Relaxed structures from a DFT study of one Ta atom on free-standing monolayer 1H-WS2 with two neighbouring S vacancies in the upper face

They can include metastable forms and reference structures, such as a clean host or a free molecule. Learned potentials proposed many of the starting structures, and made any amorphous part.

A slab (S52TaW27, net moment 3 μB), relaxed in r2SCAN+rVV10:
80
Lattice="14.2655 8.2362 0 -14.2655 8.2362 0 0 0 17" pbc="T T F"
S 0.829 15.073 6.744
S -0.804 1.482 6.759
S 2.356 1.467 6.949
S -10.225 6.83 6.936
S 11.802 6.828 6.886
S -5.547 4.135 7.046
S 0.804 4.141 7.017
S -2.401 4.194 6.959
S 10.278 9.625 6.969
S 2.412 12.33 6.991
S 5.588 12.329 7.037
S -0.802 12.361 7.013
S 3.965 4.107 7.13
S 7.119 4.134 7.136
S -7.12 6.894 7.07
S -3.969 6.916 7.075
S -0.791 6.916 7.061
S 2.386 6.859 7.107
S 5.549 6.85 7.133
S 8.716 6.874 7.093
S -5.563 9.646 7.119
S -2.38 9.649 7.095
S 0.793 9.62 7.077
S 3.973 9.589 7.089
S 7.138 9.593 7.079
S -8.742 9.652 7.1
S -3.98 12.366 7.091
W 13.535 7.846 8.22
W -2.327 2.325 8.423
W -11.926 7.78 8.364
W 0.667 2.223 8.472
W 3.97 13.265 8.545
W 0.817 13.369 8.492
W 3.889 2.249 8.65
W -7.126 5.045 8.614
W -0.806 5.037 8.567
W -3.955 5.051 8.598
W -8.747 7.788 8.604
W -2.375 7.808 8.643
W 0.791 7.793 8.647
W 10.385 7.825 8.561
W 2.38 10.546 8.617
W 5.563 10.527 8.636
W 8.746 10.536 8.601
W -0.774 10.573 8.632
W -2.334 13.329 8.569
W 2.354 5.01 8.655
W 5.536 5.029 8.706
W 8.732 5.059 8.672
W -5.553 7.8 8.657
W 3.961 7.779 8.678
W 7.152 7.79 8.67
W -7.154 10.538 8.689
W -3.956 10.557 8.67
S 0.702 4.003 10.116
S -2.339 4.054 10.1
S -10.438 6.869 10.066
S 10.453 9.653 10.09
S 2.357 12.45 10.114
S -0.723 12.5 10.145
S -2.092 15.253 10.064
S 2.038 1.182 10.169
S -5.527 4.127 10.168
S 3.906 4.071 10.234
S -0.796 6.843 10.181
S 2.353 6.848 10.223
S -7.168 6.87 10.187
S -3.953 6.861 10.196
S 5.556 6.88 10.247
S 8.817 6.923 10.189
S -8.781 9.581 10.212
S -5.546 9.625 10.234
S -2.349 9.649 10.212
S 0.801 9.646 10.196
S 3.959 9.643 10.206
S 7.175 9.639 10.202
S -3.895 12.425 10.195
S 5.535 12.382 10.16
S 7.145 4.134 10.256
Ta 0.61 15.52 10.251

A slab (S52TaW27, net moment 1 μB), relaxed in r2SCAN+rVV10:
80
Lattice="14.2655 8.2362 0 -14.2655 8.2362 0 0 0 17" pbc="T T F"
Ta 0.813 0.468 6.25
S -0.935 1.419 7.327
S 2.578 1.491 7.325
S 0.763 14.95 7.324
S 11.854 6.843 7.415
S -2.429 4.127 7.523
S 0.814 4.156 7.464
S -10.262 6.865 7.466
S 10.239 9.624 7.523
S -0.813 12.29 7.521
S 2.36 12.304 7.522
S -5.567 4.122 7.6
S 7.15 4.129 7.623
S 4.017 4.17 7.577
S -7.117 6.868 7.594
S -3.973 6.869 7.611
S -0.802 6.874 7.579
S 2.39 6.876 7.594
S 5.559 6.877 7.629
S 8.703 6.863 7.596
S -8.647 9.631 7.577
S -5.532 9.612 7.629
S -2.384 9.597 7.614
S 0.786 9.591 7.599
S 3.962 9.597 7.61
S 7.12 9.61 7.615
S -3.972 12.342 7.595
S 5.552 12.342 7.579
W -11.965 7.87 8.85
W 0.832 2.183 8.85
W -0.813 15.999 8.852
W -2.381 2.225 9.002
W 0.733 13.295 9
W 3.994 2.307 9.093
W -3.968 5.02 9.148
W -0.796 4.986 9.07
W 2.374 5.01 9.109
W -8.741 7.788 9.109
W 10.35 7.79 9.089
W 2.364 10.526 9.147
W -2.345 13.304 9.088
W 3.918 13.29 9.07
W -7.15 5.04 9.156
W 5.562 5.043 9.182
W 8.739 5.046 9.172
W -5.551 7.777 9.183
W -2.377 7.765 9.17
W 0.79 7.761 9.156
W 3.96 7.778 9.183
W 7.146 7.789 9.184
W -7.118 10.531 9.182
W -3.947 10.531 9.184
W -0.791 10.525 9.157
W 5.536 10.532 9.17
W 8.72 10.525 9.157
S 2.224 1.286 10.542
S 0.75 3.926 10.55
S -10.494 6.925 10.548
S -2.327 4.005 10.629
S 12.095 6.982 10.6
S 2.303 12.454 10.628
S -5.551 4.118 10.721
S 3.933 4.092 10.702
S 7.151 4.129 10.747
S -3.956 6.836 10.735
S -0.787 6.786 10.69
S 2.359 6.814 10.715
S -7.187 6.872 10.715
S 8.792 6.894 10.71
S -8.757 9.597 10.702
S -2.358 9.607 10.738
S 0.791 9.606 10.72
S 3.942 9.629 10.735
S 7.141 9.627 10.738
S 10.405 9.59 10.664
S -3.9 12.403 10.709
S 5.482 12.399 10.69
S -0.759 12.452 10.664
S 5.555 6.872 10.75
S -5.538 9.612 10.75

A slab (S52TaW27, net moment 3 μB), relaxed in r2SCAN+rVV10:
80
Lattice="14.2655 8.2362 0 -14.2655 8.2362 0 0 0 17" pbc="T T F"
Ta -1.036 15.872 6.385
S 11.331 6.545 6.816
S -0.765 1.609 7.103
S 1.017 15.005 7.1
S -2.42 4.208 7.314
S 10.244 9.657 7.269
S -0.781 12.28 7.267
S 2.435 12.274 7.313
S 2.425 1.401 7.352
S -5.568 4.145 7.416
S 0.847 4.193 7.354
S 8.585 6.841 7.389
S -10.21 6.874 7.355
S -0.793 6.899 7.418
S -2.401 9.592 7.426
S 0.806 9.579 7.415
S 7.106 9.598 7.427
S -4.049 12.253 7.388
S 5.578 12.337 7.418
S 3.97 4.105 7.499
S 7.089 4.094 7.489
S 5.518 6.837 7.492
S -7.122 6.879 7.471
S -3.985 6.895 7.451
S 2.395 6.865 7.47
S -8.726 9.623 7.499
S -5.586 9.597 7.492
S 3.978 9.574 7.451
W -2.344 2.321 8.75
W 0.837 13.283 8.748
W -0.365 16.259 8.729
W 0.717 2.312 8.826
W -11.904 7.703 8.826
W 10.312 7.809 8.778
W -2.347 13.264 8.777
W -0.798 5.025 8.92
W -0.784 10.536 8.935
W 8.731 10.527 8.936
W 3.952 13.27 8.92
W 3.915 2.261 9.035
W -7.134 5.032 9.006
W -3.959 5.036 8.968
W 2.368 5.03 9.024
W 8.719 5.035 8.98
W -8.725 7.773 9.025
W -5.551 7.775 9.049
W -2.378 7.783 9.002
W 0.791 7.779 9.005
W 3.957 7.779 9.049
W 7.123 7.783 9.012
W -3.964 10.515 9.011
W 2.381 10.527 8.968
W 5.551 10.522 9.003
W 5.535 5.022 9.07
W -7.149 10.52 9.07
S 12.18 7.033 10.096
S -2.332 4.011 10.45
S 10.451 9.581 10.376
S 2.307 12.448 10.449
S -0.743 12.499 10.375
S 2.121 1.226 10.456
S 0.717 4.034 10.497
S -5.524 4.091 10.537
S -10.413 6.841 10.498
S -0.799 6.824 10.539
S 8.838 6.919 10.474
S 0.78 9.644 10.537
S -3.854 12.432 10.473
S 5.51 12.369 10.539
S 3.916 4.084 10.615
S 7.167 4.139 10.609
S -7.149 6.843 10.598
S -3.939 6.836 10.577
S 2.351 6.86 10.597
S 5.56 6.875 10.614
S -8.771 9.587 10.615
S -5.532 9.615 10.614
S -2.34 9.639 10.552
S 3.949 9.644 10.577
S 7.177 9.627 10.553

A slab (S52TaW27, net moment 1 μB), relaxed in r2SCAN+rVV10:
80
Lattice="14.2655 8.2362 0 -14.2655 8.2362 0 0 0 17" pbc="T T F"
S -2.281 14.537 5.78
Ta 11.918 7.706 7.453
S -0.826 1.381 7.747
S 0.755 15.09 7.843
S 2.383 1.377 7.939
S -2.401 4.131 7.946
S -5.56 4.125 8.021
S 0.811 4.111 7.954
S -10.31 6.892 7.961
S -7.14 6.896 8.033
S -3.975 6.892 8.025
S -0.795 6.897 7.999
S 2.386 6.87 8.033
S 0.785 9.635 8.02
S 3.964 9.612 8.04
S 10.318 9.593 7.961
S -2.384 9.652 8.03
S -0.81 12.409 7.979
S 2.358 12.357 7.961
S 5.55 12.358 8.014
S 3.974 4.119 8.05
S 7.143 4.141 8.083
S 5.564 6.867 8.075
S 8.758 6.871 8.088
S -8.727 9.638 8.051
S 7.129 9.601 8.051
S -5.548 9.654 8.059
S -3.934 12.437 8.054
W 0.695 2.211 9.433
W -2.301 2.278 9.455
W -0.794 5.016 9.512
W -11.987 7.745 9.452
W 3.93 13.301 9.533
W -2.314 13.417 9.548
W 0.792 13.36 9.47
W -0.676 16.076 9.454
W 3.912 2.275 9.591
W -3.957 5.032 9.562
W 2.361 5.015 9.578
W 5.539 5.036 9.636
W -7.142 5.053 9.581
W 8.745 5.064 9.639
W -8.754 7.795 9.583
W -5.552 7.802 9.601
W -2.377 7.801 9.579
W 0.787 7.793 9.577
W 3.956 7.787 9.613
W 7.15 7.792 9.64
W -7.144 10.54 9.628
W 5.545 10.54 9.598
W 8.732 10.53 9.587
W -3.943 10.575 9.609
W -0.789 10.577 9.578
W 2.365 10.556 9.575
W 10.34 7.813 9.67
S 2.158 1.271 11.054
S 0.724 3.999 11.061
S -5.542 4.129 11.136
S -2.32 4.054 11.069
S -0.794 6.837 11.113
S -10.435 6.883 11.083
S -7.16 6.88 11.149
S -3.951 6.861 11.141
S 12.106 7.013 11.116
S -2.357 9.643 11.149
S 0.785 9.639 11.138
S 10.432 9.679 11.128
S -3.864 12.437 11.149
S 5.511 12.396 11.129
S -0.751 12.487 11.093
S 2.325 12.456 11.088
S 3.913 4.096 11.168
S 7.139 4.129 11.195
S 2.348 6.85 11.15
S 5.537 6.879 11.19
S 8.742 6.876 11.22
S -8.771 9.605 11.166
S -5.533 9.635 11.172
S 3.944 9.643 11.158
S 7.154 9.645 11.171

A slab (S52TaW27, net moment 3 μB), relaxed in r2SCAN+rVV10:
80
Lattice="14.2655 8.2362 0 -14.2655 8.2362 0 0 0 17" pbc="T T F"
Ta -13.456 8.604 5.944
S -0.808 1.366 7.676
S 0.774 15.077 7.7
S 2.326 1.35 7.825
S -2.417 4.144 7.816
S 0.798 4.117 7.829
S -10.316 6.874 7.835
S 10.292 9.627 7.838
S -0.794 12.321 7.825
S 2.395 12.297 7.804
S -2.332 15.121 7.805
S -5.563 4.124 7.892
S 3.966 4.098 7.926
S 7.137 4.119 7.942
S 2.388 6.844 7.908
S 5.561 6.844 7.934
S -7.15 6.879 7.912
S -3.986 6.884 7.904
S -0.803 6.884 7.876
S 8.741 6.868 7.911
S -8.735 9.618 7.926
S -5.561 9.625 7.935
S -2.392 9.616 7.902
S 0.792 9.589 7.885
S 3.978 9.576 7.901
S 7.14 9.594 7.906
S 5.56 12.337 7.879
S -3.95 12.368 7.909
W -2.313 2.301 9.316
W 0.655 2.254 9.335
W -12.014 7.705 9.341
W 13.584 7.845 9.259
W 0.832 13.285 9.295
W -3.967 5.033 9.441
W -0.807 5.015 9.393
W 10.383 7.816 9.414
W -0.782 10.531 9.439
W 2.38 10.517 9.434
W 8.736 10.529 9.447
W -2.305 13.313 9.41
W 3.933 13.266 9.393
W 3.906 2.256 9.468
W -7.146 5.036 9.457
W 2.357 4.998 9.457
W 5.542 5.019 9.5
W 8.747 5.049 9.484
W -8.764 7.778 9.459
W -5.563 7.784 9.483
W -2.384 7.783 9.46
W 0.79 7.766 9.452
W 3.965 7.763 9.481
W 7.159 7.777 9.482
W -7.15 10.524 9.5
W -3.953 10.543 9.48
W 5.552 10.516 9.461
S 2.132 1.248 10.939
S -0.702 12.443 10.947
S 2.333 12.415 10.947
S -2.146 15.23 10.92
S -2.337 4.05 10.952
S 0.71 4.019 10.96
S -5.544 4.118 11.014
S 3.918 4.073 11.04
S -0.798 6.828 10.995
S 2.358 6.832 11.026
S -10.447 6.851 10.955
S -7.174 6.861 11.029
S -3.96 6.851 11.026
S 8.805 6.9 11.018
S -8.782 9.591 11.041
S -5.546 9.618 11.05
S -2.357 9.625 11.025
S 0.796 9.612 11.006
S 3.955 9.616 11.024
S 7.16 9.618 11.028
S 10.435 9.638 10.953
S -3.886 12.407 11.015
S 5.509 12.368 10.997
S 7.148 4.126 11.056
S 5.56 6.861 11.05

A slab (S52TaW27, net moment 3 μB), relaxed in r2SCAN+rVV10:
80
Lattice="14.2655 8.2362 0 -14.2655 8.2362 0 0 0 17" pbc="T T F"
S 0.91 15.009 6.729
S -0.806 1.401 6.758
S -2.372 4.204 6.934
S -2.464 15.032 6.876
S 0.81 4.106 7.008
S -10.267 6.856 6.995
S -0.78 6.887 7.049
S -11.877 9.577 6.994
S 10.248 9.557 6.967
S -0.778 12.309 6.98
S 2.405 12.289 6.975
S -5.551 4.091 7.051
S 3.967 4.07 7.113
S 2.394 6.827 7.092
S 5.547 6.818 7.119
S 8.681 6.812 7.067
S -7.128 6.853 7.083
S -3.973 6.881 7.069
S -8.73 9.599 7.111
S -5.56 9.603 7.113
S -2.381 9.606 7.077
S 0.805 9.582 7.063
S 3.985 9.561 7.084
S 7.146 9.579 7.089
S -7.143 12.321 7.124
S -3.959 12.325 7.079
S 5.577 12.311 7.053
Ta -0.71 15.955 8.241
W -2.364 2.284 8.392
W 0.825 13.308 8.444
W 0.7 2.19 8.495
W -11.969 7.69 8.456
W -7.127 5.009 8.628
W -3.953 5.016 8.584
W -0.781 5.014 8.554
W 2.361 4.98 8.639
W 10.328 7.746 8.551
W -8.738 7.752 8.635
W -2.369 7.772 8.63
W 0.801 7.761 8.633
W -0.771 10.528 8.612
W 2.387 10.51 8.612
W 5.561 10.5 8.643
W 8.766 10.5 8.613
W -2.306 13.291 8.556
W 3.954 13.254 8.559
W 5.538 4.992 8.689
W 3.964 7.747 8.668
W -5.55 7.762 8.657
W 7.147 7.751 8.661
W -10.359 10.461 8.652
W -7.146 10.497 8.686
W -3.95 10.516 8.658
W -5.531 13.249 8.657
S -2.33 4.035 10.074
S 0.721 3.983 10.125
S -10.43 6.834 10.11
S 12.066 6.999 10.122
S -12.121 9.423 10.119
S 2.336 12.423 10.1
S -0.697 12.456 10.101
S -5.513 4.095 10.173
S 3.913 4.051 10.226
S -7.152 6.831 10.204
S -3.943 6.824 10.186
S -0.786 6.818 10.167
S 2.359 6.816 10.211
S 5.554 6.841 10.236
S 8.778 6.859 10.188
S 10.496 9.542 10.153
S -8.771 9.559 10.224
S -5.536 9.59 10.23
S -2.343 9.611 10.199
S 0.803 9.61 10.185
S 3.959 9.607 10.205
S 7.178 9.602 10.199
S -7.118 12.333 10.242
S -3.878 12.386 10.18
S 5.523 12.354 10.172
W -1.168 1.039 10.271

A slab (S52TaW27, net moment 3 μB), relaxed in r2SCAN+rVV10:
80
Lattice="14.2655 8.2362 0 -14.2655 8.2362 0 0 0 17" pbc="T T F"
S 1.425 14.429 6.436
S -1.03 1.787 7.047
S -12.032 9.51 7.003
S -10.033 6.748 7.127
Ta 0.231 16.246 7.139
S 0.757 4.281 7.212
S 2.533 12.079 7.242
S 3.933 4.085 7.33
S -2.494 4.278 7.322
S -8.728 9.6 7.317
S 10.17 9.66 7.335
S -0.795 12.332 7.251
S 5.665 12.25 7.334
S -5.55 4.144 7.415
S 7.14 4.125 7.383
S 5.55 6.83 7.411
S -7.06 6.865 7.378
S -3.978 6.933 7.414
S -0.824 6.928 7.383
S 2.381 6.873 7.39
S 8.73 6.882 7.39
S 12.059 7.045 7.418
S 4.006 9.517 7.404
S -5.544 9.641 7.394
S -2.384 9.638 7.387
S 0.797 9.574 7.378
S 7.129 9.572 7.417
S -3.931 12.412 7.369
W -11.799 7.458 8.453
W 0.644 2.376 8.608
W 0.985 13.258 8.568
W -2.508 2.379 8.819
W -10.437 10.413 8.787
W 4.037 13.195 8.784
W 2.334 4.996 8.883
W 5.518 4.982 8.933
W -0.83 5.055 8.879
W 8.744 5.059 8.943
W -8.717 7.754 8.862
W 10.311 7.839 8.944
W 2.411 10.448 8.936
W -7.168 10.523 8.923
W -3.95 10.58 8.945
W -0.765 10.566 8.903
W -2.282 13.347 8.877
W -7.13 5.035 8.952
W -4 5.108 8.975
W 3.966 7.729 8.982
W -5.55 7.822 8.975
W -2.387 7.828 8.974
W 0.784 7.772 8.956
W 7.138 7.752 8.98
W 5.56 10.479 8.969
W 8.683 10.542 8.979
W 13.129 8.434 9.155
S -12.224 9.286 10.097
S -10.431 6.8 10.312
S 2.379 12.43 10.332
S -0.59 12.541 10.319
S 0.716 3.976 10.378
S 3.871 3.962 10.413
S -8.864 9.585 10.408
S -2.377 4.111 10.471
S -5.57 4.151 10.544
S -0.804 6.848 10.503
S 2.35 6.788 10.508
S 5.541 6.788 10.531
S -7.183 6.891 10.5
S 8.758 6.873 10.521
S 0.78 9.627 10.505
S 3.965 9.573 10.543
S 10.335 9.649 10.51
S -5.568 9.67 10.511
S -2.348 9.695 10.507
S -7.142 12.34 10.491
S -3.87 12.433 10.47
S 5.52 12.353 10.478
S -3.971 6.926 10.555
S 12 6.93 10.564
S 7.127 9.583 10.553

A slab (S52TaW27, net moment 5 μB), relaxed in r2SCAN+rVV10:
80
Lattice="14.2655 8.2362 0 -14.2655 8.2362 0 0 0 17" pbc="T T F"
S -0.776 1.355 6.421
S 11.906 6.874 6.429
S 0.786 15.123 6.421
S -2.356 4.157 6.53
S 10.339 9.713 6.47
S -0.685 12.334 6.47
S 2.422 12.353 6.53
S 2.386 1.378 6.557
S 0.835 4.112 6.559
S -5.531 4.15 6.597
S 8.684 6.84 6.556
S -10.287 6.903 6.559
S -7.12 6.893 6.629
S -3.952 6.892 6.615
S -0.765 6.892 6.595
S 2.41 6.86 6.629
S 5.568 6.869 6.649
S -5.533 9.623 6.648
S -2.368 9.624 6.6
S 0.828 9.607 6.596
S 3.993 9.604 6.615
S 7.151 9.609 6.6
S -4 12.337 6.556
S 5.586 12.364 6.595
S 3.983 4.111 6.652
S 7.128 4.116 6.652
S -8.714 9.63 6.651
W -2.284 2.287 8.018
W 10.326 7.833 7.985
W -2.319 13.262 7.985
W 0.839 13.351 8.018
W 0.721 2.244 8.055
W -3.927 5.04 8.149
W -0.766 5.023 8.115
W -11.962 7.738 8.055
Ta 13.483 7.784 8.055
W 8.763 10.536 8.129
W -0.759 10.557 8.129
W 2.401 10.552 8.148
W 3.967 13.298 8.115
W 3.936 2.272 8.197
W -7.112 5.05 8.171
W 2.382 5.018 8.185
W 5.56 5.039 8.219
W 8.744 5.048 8.171
W -8.729 7.79 8.185
W -5.529 7.789 8.2
W -2.352 7.795 8.169
W 0.817 7.789 8.171
W 3.981 7.789 8.2
W 7.179 7.8 8.178
W -7.122 10.531 8.219
W 5.575 10.538 8.169
W -3.921 10.554 8.178
S 10.466 9.606 9.606
S -0.713 12.497 9.606
S 2.194 1.267 9.662
S -2.304 4.049 9.658
S 0.745 4.023 9.683
S -5.504 4.115 9.713
S -0.769 6.844 9.711
S -10.409 6.87 9.683
S -7.136 6.868 9.749
S -3.923 6.856 9.738
S 2.379 6.859 9.749
S -2.322 9.642 9.723
S 0.811 9.648 9.713
S 3.976 9.648 9.737
S 7.189 9.641 9.724
S 5.543 12.384 9.711
S 2.355 12.453 9.657
S 3.945 4.101 9.766
S 7.163 4.135 9.765
S 5.586 6.891 9.76
S 8.843 6.877 9.765
S -8.741 9.602 9.766
S -5.505 9.628 9.76
S -3.888 12.456 9.765
W 11.36 6.558 9.925
S 13.179 7.61 10.579

A slab (S52TaW27, net moment 3 μB), relaxed in r2SCAN+rVV10:
80
Lattice="14.2655 8.2362 0 -14.2655 8.2362 0 0 0 17" pbc="T T F"
S -0.807 1.47 6.726
S 0.93 14.988 6.731
S -2.538 15.005 6.836
S -2.396 4.134 7.046
S 0.787 4.211 6.965
S -10.267 6.853 7.031
S -11.849 9.546 6.988
S 10.294 9.611 7.04
S -0.799 12.299 6.977
S 2.417 12.276 6.978
S -5.549 4.111 7.107
S 3.971 4.067 7.116
S 5.549 6.823 7.133
S 8.678 6.83 7.094
S -7.14 6.864 7.136
S -3.986 6.865 7.126
S -0.814 6.898 7.072
S 2.391 6.862 7.091
S -2.407 9.602 7.105
S 0.792 9.588 7.07
S 3.988 9.57 7.095
S 7.146 9.582 7.111
S -3.981 12.319 7.102
S 5.583 12.322 7.085
S -8.743 9.608 7.153
S -5.576 9.599 7.157
S -7.146 12.319 7.151
Ta -0.745 15.977 8.122
W 0.751 2.271 8.406
W 0.832 13.277 8.434
W -2.282 2.227 8.54
W -11.986 7.664 8.485
W -0.801 5.035 8.586
W 2.364 5.01 8.624
W 0.789 7.771 8.642
W 10.332 7.777 8.568
W -0.785 10.53 8.622
W 2.383 10.509 8.621
W -2.316 13.297 8.554
W 3.947 13.251 8.586
W 3.875 2.238 8.668
W -7.135 5.017 8.676
W -3.955 5.011 8.658
W 5.532 4.998 8.704
W -8.761 7.76 8.681
W -5.562 7.766 8.71
W -2.383 7.779 8.671
W 3.962 7.758 8.676
W 7.14 7.757 8.682
W -7.159 10.506 8.727
W -3.963 10.522 8.692
W 5.557 10.503 8.664
W 8.747 10.509 8.653
W -5.538 13.259 8.68
S 0.742 4.022 10.094
S -10.451 6.826 10.148
S 12.127 7.033 10.062
S 2.323 12.412 10.115
S -0.703 12.461 10.098
W -0.437 0.862 10.165
S -2.314 4.031 10.154
S -5.531 4.092 10.228
S 3.893 4.071 10.231
S -3.949 6.834 10.244
S -0.788 6.834 10.197
S 2.355 6.829 10.212
S 8.788 6.875 10.205
S -12.242 9.374 10.199
S -2.348 9.626 10.228
S 0.794 9.617 10.194
S 3.951 9.61 10.219
S 7.161 9.6 10.23
S 10.425 9.577 10.156
S 5.509 12.35 10.204
S -3.876 12.407 10.197
S -7.173 6.84 10.253
S 5.545 6.846 10.251
S -8.806 9.578 10.256
S -5.547 9.602 10.274
S -7.128 12.35 10.27

A slab (S52TaW27, net moment 3 μB), relaxed in r2SCAN+rVV10:
80
Lattice="14.2655 8.2362 0 -14.2655 8.2362 0 0 0 17" pbc="T T F"
S 0.745 14.549 5.726
Ta 0.73 15.856 7.472
S -0.79 1.336 7.878
S 0.799 4.107 8.042
S -11.929 9.54 8.006
S -5.558 4.128 8.131
S -2.402 4.099 8.064
S 3.96 4.095 8.132
S -10.315 6.877 8.115
S -7.142 6.88 8.149
S -3.968 6.883 8.132
S -0.799 6.89 8.099
S 2.376 6.871 8.119
S 5.54 6.87 8.146
S 8.721 6.873 8.139
S 11.929 6.887 8.092
S 3.947 9.639 8.133
S 7.131 9.617 8.141
S 10.295 9.62 8.09
S -2.37 9.658 8.136
S 0.786 9.651 8.121
S -3.955 12.379 8.147
S 2.327 12.445 8.1
S 5.547 12.363 8.131
S -0.746 12.46 8.106
S 7.13 4.125 8.156
S -8.723 9.612 8.152
S -5.552 9.628 8.159
W 0.708 2.219 9.531
W -2.301 2.229 9.578
W -0.796 5.005 9.613
W 13.464 7.85 9.624
W 0.798 13.526 9.597
W -7.137 5.043 9.702
W -3.954 5.027 9.673
W 2.354 5.007 9.658
W 5.529 5.031 9.705
W 8.724 5.053 9.712
W -11.955 7.715 9.655
W -8.738 7.789 9.712
W -5.548 7.788 9.711
W -2.371 7.8 9.682
W 0.786 7.794 9.67
W 3.945 7.795 9.694
W 7.135 7.789 9.704
W 10.337 7.805 9.676
W -10.355 10.483 9.683
W -7.148 10.533 9.72
W 5.541 10.539 9.698
W 8.735 10.535 9.688
W -3.954 10.553 9.709
W -0.773 10.594 9.684
W 2.353 10.582 9.679
W -2.34 13.324 9.681
W 3.939 13.298 9.668
S 2.163 1.289 11.189
S -2.321 4.03 11.176
S 0.728 4.005 11.155
S 3.914 4.082 11.24
S -0.789 6.832 11.21
S 2.35 6.846 11.233
S -10.372 6.853 11.25
S -3.938 6.858 11.249
S 11.987 6.935 11.232
S 0.788 9.642 11.237
S 3.932 9.646 11.25
S 10.419 9.63 11.208
S -0.704 12.506 11.209
S 2.292 12.488 11.197
S -5.531 4.125 11.253
S 7.124 4.135 11.273
S -7.142 6.871 11.271
S 5.53 6.874 11.26
S 8.748 6.896 11.257
S -8.774 9.618 11.27
S -5.544 9.623 11.274
S -2.347 9.646 11.25
S 7.144 9.625 11.258
S -3.928 12.396 11.261
S 5.522 12.373 11.25

A slab (S52TaW27, net moment 3 μB), relaxed in r2SCAN+rVV10:
80
Lattice="14.2655 8.2362 0 -14.2655 8.2362 0 0 0 17" pbc="T T F"
S -0.809 1.315 6.454
S -11.843 9.515 6.52
S 10.227 9.515 6.519
S -2.336 15.095 6.469
S 0.72 15.095 6.469
S -5.56 4.087 6.648
S 3.944 4.087 6.648
S -2.397 4.152 6.567
S 0.781 4.153 6.565
S -10.316 6.827 6.582
S 8.7 6.827 6.582
S -7.157 12.312 6.643
S -3.954 12.317 6.592
S -0.808 12.33 6.578
S 2.338 12.318 6.593
S 5.541 12.313 6.644
S -7.143 6.834 6.662
S -3.984 6.838 6.677
S 2.367 6.839 6.677
S 5.527 6.834 6.661
S -0.808 6.869 6.661
S -8.731 9.577 6.651
S -5.557 9.579 6.67
S -2.383 9.59 6.674
S 0.767 9.59 6.674
S 3.94 9.579 6.669
S 7.114 9.577 6.65
W -2.395 2.229 8.003
W 0.778 2.23 8.002
W -11.993 7.7 8.062
W 10.377 7.702 8.062
W 13.457 7.777 8.071
W -2.375 13.342 8.078
W 0.759 13.342 8.078
W -7.15 4.998 8.217
W -3.973 4.979 8.209
W -0.808 4.996 8.165
W 2.357 4.979 8.208
W 5.533 4.997 8.217
W -8.759 7.743 8.198
W 7.143 7.742 8.197
W -5.568 7.752 8.239
W -2.393 7.758 8.238
W 0.777 7.758 8.237
W 3.952 7.752 8.238
W -10.352 10.47 8.185
W -7.152 10.493 8.22
W -3.964 10.522 8.216
W -0.808 10.544 8.22
W 2.348 10.522 8.215
W 5.535 10.493 8.219
W 8.735 10.47 8.185
W -5.531 13.248 8.16
W 3.915 13.248 8.16
S -2.337 3.982 9.748
S 0.721 3.983 9.747
S -10.442 6.837 9.697
S 8.825 6.837 9.696
S -12.055 9.468 9.664
S 10.437 9.468 9.664
S -3.904 12.435 9.713
S 2.288 12.435 9.714
S -0.808 12.545 9.694
S -5.553 4.053 9.767
S 3.937 4.054 9.767
S -7.179 6.83 9.782
S -3.978 6.813 9.789
S -0.808 6.809 9.775
S 2.362 6.813 9.788
S 5.563 6.83 9.781
S -8.771 9.569 9.765
S -5.556 9.604 9.788
S -2.385 9.62 9.79
S 0.769 9.62 9.79
S 3.94 9.604 9.787
S 7.154 9.568 9.764
S -7.115 12.342 9.757
S 5.498 12.341 9.758
Ta -0.807 1.864 10.042
S 13.454 7.909 10.546

A slab (S52TaW27, net moment 3 μB), relaxed in r2SCAN+rVV10:
80
Lattice="14.2655 8.2362 0 -14.2655 8.2362 0 0 0 17" pbc="T T F"
S -1.058 2.259 6.436
S 2.217 1.3 7.003
S 1.03 14.69 7.048
Ta -0.084 0.316 7.141
S 0.826 4.413 7.126
S -2.54 4.394 7.241
S -10.183 6.755 7.212
S 3.948 4.117 7.316
S -0.826 7.021 7.332
S -8.763 9.603 7.329
S 10.28 9.621 7.25
S -0.817 12.217 7.335
S 2.456 12.177 7.322
S -5.579 4.143 7.377
S 7.14 4.124 7.382
S -7.126 6.865 7.389
S 2.413 6.929 7.377
S 5.576 6.854 7.393
S 8.782 6.866 7.368
S -4.023 6.95 7.403
S -5.577 9.631 7.41
S -2.413 9.627 7.416
S 0.812 9.597 7.414
S 4.013 9.565 7.413
S 7.153 9.592 7.387
S 5.586 12.299 7.383
S -3.942 12.359 7.389
S -2.137 15.16 7.418
W 0.557 2.528 8.452
W -2.294 2.463 8.566
W -11.888 7.61 8.608
W 3.797 2.231 8.786
W -0.821 5.138 8.782
W 0.804 13.115 8.818
W 5.527 5.007 8.922
W -4.014 5.104 8.935
W 2.354 5.05 8.861
W -8.774 7.763 8.883
W 7.185 7.765 8.944
W 10.416 7.826 8.876
W -7.194 10.527 8.933
W 8.766 10.53 8.902
W -2.324 13.25 8.943
W 3.96 13.23 8.88
W -5.514 13.282 8.942
W -7.144 5.033 8.956
W -5.592 7.81 8.981
W -2.412 7.815 8.968
W 0.794 7.783 8.951
W 3.997 7.758 8.974
W -3.985 10.545 8.979
W -0.796 10.487 8.978
W 2.422 10.458 8.975
W 5.584 10.494 8.973
W -0.399 15.391 9.157
S 1.929 1.248 10.097
S 0.671 4.042 10.311
S -2.313 4.085 10.331
S 10.564 9.695 10.318
S 3.867 4.007 10.407
S -10.466 6.872 10.378
S -8.901 9.611 10.412
S -5.541 4.101 10.504
S 7.114 4.121 10.49
S -0.809 6.843 10.477
S 2.375 6.81 10.499
S 5.589 6.819 10.511
S -7.214 6.881 10.507
S -3.995 6.887 10.542
S 8.83 6.909 10.469
S -5.618 9.645 10.531
S 0.807 9.576 10.543
S 7.22 9.595 10.506
S -3.937 12.387 10.52
S -0.745 12.364 10.51
S 2.369 12.363 10.471
S 5.526 12.356 10.503
S 11.999 6.929 10.564
S -2.405 9.62 10.552
S 4.011 9.574 10.554
